Relaxed structures from a DFT study of an O vacancy near the interface of amorphous ZrO2 on amorphous Al2O3

They can include metastable forms and reference structures, such as a clean host or a free molecule. Learned potentials proposed many of the starting structures, and made any amorphous part.

A reaction's end (Al52H2O157Zr40), relaxed in r2SCAN:
251
Lattice="11 0 0 0 11 0 0 0 23.5601" pbc="T T T"
O 0.702 4.489 0.134
Al 3.283 7.115 0.093
Zr 0.027 6.539 0.166
Zr 4.618 2.213 0.41
Zr 1.114 9.442 0.373
O 9.602 3.08 0.519
O 3.729 5.381 0.55
O 7.073 7.227 0.525
O 2.313 0.124 0.578
Zr 8.13 1.759 0.828
O 10.087 8.259 1.048
Zr 8.031 8.896 1.074
Zr 4.481 9.953 1.063
O 1.669 7.538 1.274
O 4.381 7.744 1.426
O 8.614 10.903 1.415
O 7.451 4.949 1.586
O 0.84 1.907 1.661
O 6.312 9.797 1.782
Zr 5.368 5.743 1.851
O 4.342 1.019 1.983
O 5.007 3.611 1.99
Zr 0.009 3.776 2.144
O 10.223 5.834 2.113
O 0.738 9.806 2.379
O 6.972 1.558 2.586
O 3.325 9.82 2.746
Zr 2.07 0.554 2.763
O 1.643 4.286 3.027
Zr 10.65 8.043 3.048
O 8.498 8.907 3.124
Zr 3.003 7.873 3.279
Zr 8.31 5.309 3.39
O 3.958 6.079 3.351
O 6.656 6.662 3.364
Zr 7.44 10.74 3.493
Zr 5.196 2.296 3.561
O 9.517 3.567 3.571
O 1.257 7.078 3.878
O 3.302 1.524 4.109
O 9.112 0.709 4.187
O 6.971 3.868 4.19
O 9.399 6.93 4.386
O 0.989 0.696 4.483
O 6.033 9.5 4.452
Zr 2.713 4.896 4.572
O 4.437 3.803 4.67
Zr 7.456 7.898 4.868
Zr 8.384 2.467 5.014
O 10.89 8.932 4.975
O 6.53 1.363 5.122
O 3.437 8.255 5.256
Zr 10.418 10.796 5.531
O 1.827 3.319 5.618
O 8.44 9.677 5.625
O 7.534 5.933 5.676
Zr 5.868 4.663 5.933
Zr 2.361 1.344 5.982
O 1.572 5.851 6.042
Zr 10.886 7.102 6.053
Zr 4.801 9.421 6.156
O 4.19 0.38 6.263
O 10.055 1.954 6.291
O 10.153 5.124 6.257
O 4.172 5.814 6.277
O 7.694 3.42 6.695
O 6.521 8.267 6.668
O 1.327 10.798 6.79
Zr 0.691 4.056 7.128
O 4.872 3.218 7.168
Zr 5.778 1.386 7.436
Zr 2.945 6.883 7.445
O 1.109 8.038 7.421
Zr 8.48 5.222 7.542
O 9.375 7.288 7.641
Zr 7.833 9.664 7.582
O 9.942 10.41 7.581
O 7.815 0.782 7.671
O 1.497 2.266 7.9
O 6.416 5.283 7.927
O 5.845 10.319 7.917
O 3.749 8.72 7.961
Zr 9.589 1.589 8.279
O 9.981 3.726 8.428
O 1.507 5.457 8.395
Zr 0.755 9.801 8.458
O 3.961 0.938 8.842
Zr 5.077 4.226 8.995
O 6.161 2.395 9.198
O 3.995 6.114 9.183
O 8.397 9.258 9.513
O 0.005 0.678 9.551
O 3.213 3.569 9.623
O 8.568 5.577 9.576
Zr 4.321 9.989 9.553
Zr 2.253 1.713 9.747
O 2.192 10.364 9.839
Zr 9.454 7.423 9.943
O 0.116 8.622 10.064
O 8.953 2.151 10.151
O 5.754 8.459 10.197
Zr 2.08 5.25 10.279
O 0.809 3.678 10.611
Zr 9.583 4.055 10.64
O 2.26 7.213 10.689
O 5.843 10.951 10.652
O 5.657 4.037 11.01
Zr 5.658 1.887 11.105
O 10.6 6.039 11.128
Zr 4.406 7.172 11.09
Zr 7.258 9.59 11.203
O 3.73 1.626 11.432
H 3.678 5.314 11.409
Zr 10.191 0.861 11.499
O 3.669 9.102 11.464
O 8.428 7.827 11.625
Zr 1.578 8.954 11.634
O 1.314 1.446 11.755
O 8.21 0.336 11.957
O 8.236 4.445 12.163
O 6.135 6.533 12.225
O 10.21 2.766 12.302
Al 6.517 4.809 12.287
O 10.957 10.115 12.322
Al 0.927 3.192 12.359
H 3.417 6.569 12.649
Al 2.768 1.241 12.903
O 6.479 2.147 12.947
Al 10.779 6.284 12.896
Al 7.511 7.336 13.149
O 0.812 4.837 13.183
O 1.056 7.524 13.178
O 6.941 9.101 13.188
O 2.122 10.517 13.437
Al 8.112 1.354 13.53
O 2.248 2.902 13.56
O 9.102 6.299 13.705
O 4.276 0.668 13.816
O 9.828 0.77 13.861
Al 2.615 6.819 14.007
O 6.596 4.645 14.062
Al 0.332 10.704 14.088
Al 8.389 4.569 14.165
Al 5.633 1.573 14.421
O 3.443 8.319 14.424
O 8.634 2.838 14.477
Al 3.581 10.103 14.503
O 7.032 0.491 14.73
Al 1.547 4.116 14.844
O 4.348 5.928 14.754
O 6.762 7.334 14.941
Al 6.864 9.719 14.857
O 0.847 1.229 15.114
Al 10.22 2.149 15.098
Al 5.385 4.665 15.337
O 1.897 5.863 15.337
Al 4.891 7.588 15.283
O 10.822 9.667 15.424
O 10.829 3.873 15.458
O 5.216 9.549 15.508
O 5.209 2.853 15.579
O 8.236 9.191 15.839
O 8.411 5.222 15.985
O 3.095 10.891 16
Al 8.195 7.322 16.109
O 2.379 3.237 16.202
Al 2.175 1.387 16.258
O 9.974 7.089 16.398
O 9.622 1.238 16.506
Al 10.229 5.195 16.621
Al 9.328 10.433 16.557
Al 0.05 8.464 16.701
O 4.339 7.399 16.95
O 5.84 4.892 17.098
Al 2.214 6.248 17.071
Al 4.376 10.338 17.21
Al 5.488 2.45 17.352
O 1.613 7.926 17.369
O 5.295 0.78 17.496
Al 7.636 4.659 17.524
O 7.237 2.857 17.556
O 0.677 5.502 17.59
O 7.363 7.168 17.705
Al 8.497 1.662 17.763
O 10.339 9.695 17.835
O 8.028 10.977 17.829
O 2.445 1.573 17.969
Al 2.505 3.408 18.005
O 9.545 4.351 18.105
O 3.168 5.2 18.139
Al 5.635 7.659 18.072
O 5.556 9.383 18.259
O 2.981 10.083 18.4
O 4.376 3.183 18.617
Al 4.891 5.001 18.668
Al 2.146 8.668 18.89
Al 6.929 10.227 18.94
O 1.128 3.552 19.171
O 9.116 2.046 19.341
Al 0.104 5.058 19.26
O 7.599 5.11 19.271
O 5.326 6.592 19.412
Al 10.683 10.37 19.437
Al 2.668 0.507 19.46
Al 8.015 6.932 19.482
O 9.751 6.816 19.67
O 7.679 8.814 19.729
O 0.84 0.624 19.758
Al 8.784 3.82 19.785
O 0.683 8.982 19.852
O 1.121 6.228 20.194
O 3.049 7.907 20.172
O 6.697 0.41 20.303
Al 0.971 2.296 20.403
O 2.724 1.991 20.497
O 5.336 4.424 20.478
Al 3.961 3.201 20.587
Al 0.014 7.546 20.611
O 9.434 10.77 20.586
Al 8.252 1.269 20.737
O 10.215 4.237 20.753
O 3.728 10.62 20.774
Al 2.691 6.296 21.016
O 7.813 3.029 21.073
Al 5.708 6.068 21.211
O 7.277 6.923 21.218
O 2.969 4.512 21.353
Al 7.239 8.663 21.431
Al 3.951 8.863 21.397
Al 5.26 0.262 21.452
O 5.042 2.204 21.608
O 5.653 9.338 21.698
Al 6.355 3.446 21.865
O 4.31 6.938 21.959
O 0.409 2.394 22.102
O 0.059 8.063 22.313
Al 9.509 10.605 22.338
O 8.45 0.992 22.503
Al 10.312 3.837 22.554
O 6.344 5.049 22.636
O 8.388 9.27 22.612
O 1.939 6.335 22.669
O 9.396 5.493 22.949
Al 2.469 4.524 23.118
O 3.102 8.907 23.053
O 0.053 10.943 23.07
O 5.093 0.313 23.231
O 2.733 2.749 23.438
Al 1.244 1.504 23.486
O 6.568 2.667 23.512
Al 7.732 5.696 23.519
